Relaxed structures: I4/mmm In(101) on P63/mmc Ti2AlC(0001)

7 cells of In(101) on 9 of Ti2AlC(0001), with [3-1-3] along [11-20]; the film is strained by +4.7% and +4.0% in the plane and −7.4% along its normal. The learned potential PET-MAD placed the film on the substrate, for up to three pairs of terminations. DFT then relaxed up to 6 Å on each side of the interface, with the rest of the substrate held and the rest of the film rigid, and the same atoms of each slab alone.

The strained slab of I4/mmm In(101) alone (In35), relaxed in r2SCAN+rVV10:
35
Lattice="9.156 0 0 -4.578 7.9293 0 0 0 24" pbc="T T F"
In 1.878 0.51 6.926
In 7.764 1.643 6.926
In 4.494 2.776 6.926
In 1.224 3.909 6.926
In -2.046 5.042 6.926
In 3.84 6.174 6.926
In 0.57 7.307 6.926
In 3.863 0.717 9.487
In 0.593 1.849 9.487
In 6.479 2.982 9.487
In 3.209 4.115 9.487
In -0.061 5.248 9.487
In -3.331 6.381 9.487
In 2.555 7.513 9.487
In 5.86 1.093 11.999
In 2.59 2.225 11.999
In -0.68 3.358 11.999
In 5.205 4.491 11.999
In 1.936 5.624 11.999
In -1.335 6.756 11.999
In 4.552 7.889 11.999
In 1.925 0.331 14.469
In 7.811 1.464 14.469
In 4.541 2.597 14.469
In 1.271 3.73 14.469
In -1.999 4.862 14.469
In 3.887 5.995 14.469
In 0.617 7.128 14.469
In 3.872 0.711 17.064
In 0.602 1.843 17.064
In 6.488 2.976 17.064
In 3.218 4.109 17.064
In -0.052 5.242 17.064
In -3.322 6.374 17.064
In 2.564 7.507 17.064
